Relaxed structures: Fd-3m ZnRh2O4(100) on Fm-3m AgBr(100)

1 cell of ZnRh2O4(100) on 2 of AgBr(100), with [01-1] along [001]; the film is strained by −4.6% and −4.6% in the plane and +5.1% along its normal. The learned potential PET-MAD placed the film on the substrate, for up to three pairs of terminations. DFT then relaxed up to 6 Å on each side of the interface, with the rest of the substrate held and the rest of the film rigid, and the same atoms of each slab alone.

The interface (16 Ag, 16 Br, 44 O, 22 Rh and 11 Zn atoms), relaxed in r2SCAN+rVV10:
109
Lattice="4.0586 4.0586 0 -4.0586 4.0586 0 0 0 60.48" pbc="T T F"
Br -0.004 0.018 6.575
Br -0.004 4.076 6.575
Ag -2.031 2.046 6.874
Ag 2.028 2.046 6.874
Ag 0.006 0.01 9.433
Ag 0.006 4.068 9.433
Br -2.023 2.041 9.648
Br 2.035 2.041 9.648
Br 0 0 12.466
Ag -2.029 2.029 12.466
Ag 2.029 2.029 12.466
Br 0 4.059 12.466
Ag 0 0 15.336
Br -2.029 2.029 15.336
Br 2.029 2.029 15.336
Ag 0 4.059 15.336
Br 0 0 18.206
Ag -2.029 2.029 18.206
Ag 2.029 2.029 18.206
Br 0 4.059 18.206
Ag 0 0 21.075
Br -2.029 2.029 21.075
Br 2.029 2.029 21.075
Ag 0 4.059 21.075
Ag -2.004 2.031 23.899
Br 0.018 4.061 23.888
Br -0.015 8.077 23.933
Ag -2.037 6.021 23.969
Br 2.086 5.989 26.624
Br 1.775 2.335 26.815
Ag 0.264 7.437 27.698
Ag -0.478 3.121 28.472
O -0.272 5.329 28.801
Rh -2.194 5.351 29.03
O -0.037 0.887 29.246
Zn 0.704 5.595 30.31
O -2.175 4.831 31.042
O -0.119 2.791 31.092
Rh -0.131 0.794 31.2
Rh 1.875 2.743 31.213
O 1.93 4.793 31.442
O -0.163 6.891 31.463
Zn -1.129 3.776 32.373
O -0.18 0.793 33.29
O 1.883 2.876 33.305
Rh 1.869 4.867 33.486
Rh -0.169 6.901 33.486
O -2.22 2.822 33.678
O -0.149 4.886 33.674
Zn 0.841 1.827 34.591
O 1.84 4.901 35.539
O -0.15 6.881 35.538
Rh -2.199 2.847 35.715
Rh -0.17 4.876 35.716
O -0.188 2.872 35.895
O -2.182 4.853 35.894
Zn 2.876 3.86 36.833
O -2.175 2.869 37.772
O -0.196 4.857 37.772
Rh -2.201 4.878 37.95
Rh -0.17 2.848 37.95
O -0.148 0.839 38.129
O 1.834 2.83 38.129
Zn 0.845 5.891 39.066
O -0.15 2.823 40.006
O -2.219 4.901 40.007
Rh -0.17 0.817 40.184
Rh 1.86 2.847 40.183
O 1.877 4.853 40.362
O -0.188 6.93 40.363
Zn -1.183 3.86 41.301
O -0.196 0.799 42.24
O 1.883 2.869 42.241
Rh 1.857 4.878 42.418
Rh -0.17 6.907 42.418
O -2.224 2.83 42.597
O -0.148 4.898 42.597
Zn 0.845 1.833 43.534
O 1.84 4.901 44.475
O -0.15 6.881 44.474
Rh -2.199 2.847 44.651
Rh -0.17 4.876 44.652
O -0.188 2.872 44.831
O -2.182 4.853 44.83
Zn 2.876 3.86 45.769
O -2.175 2.869 46.709
O -0.196 4.857 46.708
Rh -0.17 2.848 46.886
Rh -2.201 4.878 46.886
O -0.148 0.839 47.065
O 1.834 2.83 47.065
Zn 0.833 5.897 48.009
O -0.155 2.83 48.927
O -2.227 4.903 48.929
Rh -0.176 0.817 49.127
Rh 1.858 2.848 49.115
O 1.895 4.846 49.274
O -0.193 6.936 49.291
Zn -1.312 3.757 50.216
O 1.83 2.84 51.14
O -0.267 0.76 51.211
Rh 1.76 4.857 51.371
Rh -0.206 6.856 51.407
O -2.276 2.771 51.506
O -0.199 4.835 51.493
Zn 0.588 1.959 52.387
O -0.274 6.525 53.303
Rh 0.123 4.732 53.477
O 0.363 2.95 53.897

The strained slab of Fd-3m ZnRh2O4(100) alone (44 O, 22 Rh and 11 Zn atoms), relaxed in r2SCAN+rVV10:
77
Lattice="4.0586 4.0586 0 -4.0586 4.0586 0 0 0 38.4" pbc="T T F"
O -0.329 5.356 6.644
Rh -2.127 5.133 7.013
O 0.125 0.684 7.21
Zn 0.698 5.533 8.138
O -0.075 2.707 9.046
O -2.132 4.79 8.981
Rh -0.111 0.732 9.092
Rh 1.899 2.695 9.157
O 1.939 4.749 9.307
O -0.124 6.83 9.365
Zn -1.074 3.7 10.302
O -0.181 0.767 11.2
O 1.897 2.852 11.198
Rh 1.875 4.842 11.379
Rh -0.156 6.874 11.388
O -2.215 2.793 11.582
O -0.143 4.861 11.575
Zn 0.843 1.794 12.495
O 1.847 4.874 13.439
O -0.143 6.855 13.438
Rh -2.192 2.821 13.615
Rh -0.163 4.849 13.616
O -0.181 2.845 13.795
O -2.175 4.826 13.794
Zn 2.883 3.834 14.733
O -2.168 2.843 15.673
O -0.189 4.831 15.672
Rh -2.194 4.852 15.85
Rh -0.163 2.822 15.85
O -0.14 0.813 16.029
O 1.841 2.803 16.029
Zn 0.852 5.865 16.966
O -0.143 2.797 17.906
O -2.212 4.874 17.907
Rh -0.163 0.791 18.084
Rh 1.867 2.821 18.083
O 1.884 4.826 18.262
O -0.181 6.904 18.263
Zn -1.176 3.834 19.201
O -0.189 0.772 20.14
O 1.89 2.843 20.141
Rh 1.864 4.852 20.318
Rh -0.163 6.881 20.318
O -2.217 2.803 20.497
O -0.14 4.871 20.497
Zn 0.852 1.806 21.434
O 1.847 4.874 22.376
O -0.143 6.855 22.374
Rh -2.192 2.821 22.551
Rh -0.163 4.849 22.552
O -0.181 2.845 22.731
O -2.175 4.826 22.73
Zn 2.883 3.834 23.669
O -2.168 2.843 24.609
O -0.189 4.831 24.608
Rh -0.163 2.822 24.786
Rh -2.194 4.852 24.786
O -0.14 0.813 24.965
O 1.841 2.803 24.965
Zn 0.84 5.871 25.909
O -0.148 2.804 26.827
O -2.22 4.877 26.829
Rh -0.169 0.791 27.027
Rh 1.866 2.821 27.015
O 1.902 4.819 27.174
O -0.185 6.91 27.191
Zn -1.305 3.73 28.117
O 1.837 2.813 29.04
O -0.26 0.734 29.111
Rh 1.767 4.831 29.271
Rh -0.199 6.83 29.307
O -2.269 2.744 29.406
O -0.192 4.809 29.393
Zn 0.595 1.932 30.287
O -0.267 6.499 31.204
Rh 0.13 4.706 31.377
O 0.371 2.924 31.797
